Relaxed structures: C2/c Ta2O5(110) on I-42d MgGeAs2(101)

2 cells of Ta2O5(110) on 2 of MgGeAs2(101), with [1-10] along [1-1-1]; the film is strained by +4.4% and −2.5% in the plane and +0.0% along its normal. The learned potential PET-MAD placed the film on the substrate, for up to three pairs of terminations. DFT then relaxed up to 6 Å on each side of the interface, with the rest of the substrate held and the rest of the film rigid, and the same atoms of each slab alone.

The strained slab of C2/c Ta2O5(110) alone (80 O and 32 Ta atoms), relaxed in r2SCAN+rVV10:
112
Lattice="2.9721 6.2828 0 -8.9163 6.2828 0 0 0 30.72" pbc="T T F"
O -1.451 2.387 6.704
O -5.909 5.528 6.704
O -0.327 5.41 6.795
O -4.785 8.552 6.795
Ta 0.681 6.963 7.254
Ta -3.777 10.104 7.254
O 1.384 3.638 7.731
O -3.074 6.779 7.732
Ta -0.637 3.682 7.912
O 2.161 6.168 7.864
Ta -5.095 6.823 7.912
O -2.297 9.309 7.864
O -0.355 7.518 8.629
O -4.813 10.66 8.629
O -2.245 4.084 8.797
O -6.703 7.226 8.797
O -0.216 2.303 9.246
O -4.674 5.444 9.246
Ta -2.255 7.699 9.153
Ta -6.713 10.841 9.153
O 0.276 4.933 9.606
O -4.183 8.074 9.606
Ta -3.494 4.439 10.328
O -2.126 6.206 10.332
Ta -7.952 7.58 10.329
O -6.584 9.347 10.332
O -1.501 9.155 10.363
O -5.959 12.296 10.363
O 0.501 7.19 11.335
O -3.957 10.331 11.335
O -1.796 3.814 11.418
Ta -0.431 5.536 11.355
O -6.254 6.955 11.418
Ta -4.889 8.677 11.355
O 0.286 2.033 12.097
O -4.172 5.174 12.097
O 0.801 4.62 12.378
O -3.657 7.761 12.378
Ta -1.815 2.189 12.591
Ta -6.273 5.33 12.591
O -1.55 6.025 12.857
O -6.008 9.166 12.857
O -3.469 2.496 13.355
O -7.927 5.638 13.355
Ta 1.255 3.187 13.62
Ta -3.203 6.329 13.62
O 1.609 7.042 13.836
O -2.849 10.183 13.836
O -0.847 3.346 14.115
O -5.305 6.488 14.115
O -3.241 4.711 14.762
O -7.7 7.853 14.762
O 1.896 4.481 14.9
Ta 2.827 6.144 14.901
O -2.562 7.623 14.9
Ta -1.631 9.286 14.901
Ta -1.54 4.094 15.815
O -0.608 5.756 15.818
Ta -5.998 7.235 15.815
O -5.066 8.897 15.818
O -2.902 2.389 15.959
O -7.361 5.53 15.959
O -0.838 0.611 16.603
O -5.296 3.753 16.603
O -0.323 3.199 16.884
O -4.781 6.34 16.884
Ta 0.033 7.051 17.097
Ta -4.426 10.192 17.097
O -2.674 4.604 17.363
O -7.132 7.745 17.363
O -1.621 7.358 17.861
O -6.079 10.499 17.861
Ta 0.131 1.766 18.126
Ta -4.327 4.907 18.126
O 0.485 5.62 18.342
O -3.973 8.762 18.342
O -1.971 1.925 18.621
O -6.429 5.066 18.621
O -4.339 3.286 19.305
O -8.797 6.428 19.305
O 0.796 3.055 19.366
Ta 1.72 4.71 19.361
O -3.662 6.197 19.366
Ta -2.738 7.852 19.361
Ta -2.639 2.658 20.399
O -1.666 4.221 20.365
Ta -7.097 5.799 20.399
O -1.046 7.178 20.39
O -6.124 7.363 20.365
O -5.504 10.32 20.39
O 1.008 5.301 21.115
O -3.45 8.443 21.115
O -1.444 1.656 21.47
O -5.902 4.797 21.47
Ta -0.921 5.689 21.574
Ta -5.379 8.831 21.574
O -3.891 2.998 21.934
O -8.349 6.14 21.934
O -2.825 5.856 22.08
O -7.283 8.998 22.08
Ta 1.929 6.555 22.799
Ta -2.529 9.697 22.799
O -0.903 4.088 22.874
O -5.361 7.229 22.874
O -0.084 6.615 22.975
O -4.542 9.757 22.975
Ta 0.588 3.278 23.445
Ta -3.87 6.42 23.445
O 1.607 4.814 23.923
O -2.851 7.955 23.923
O -0.225 1.574 24.018
O -4.683 4.715 24.018
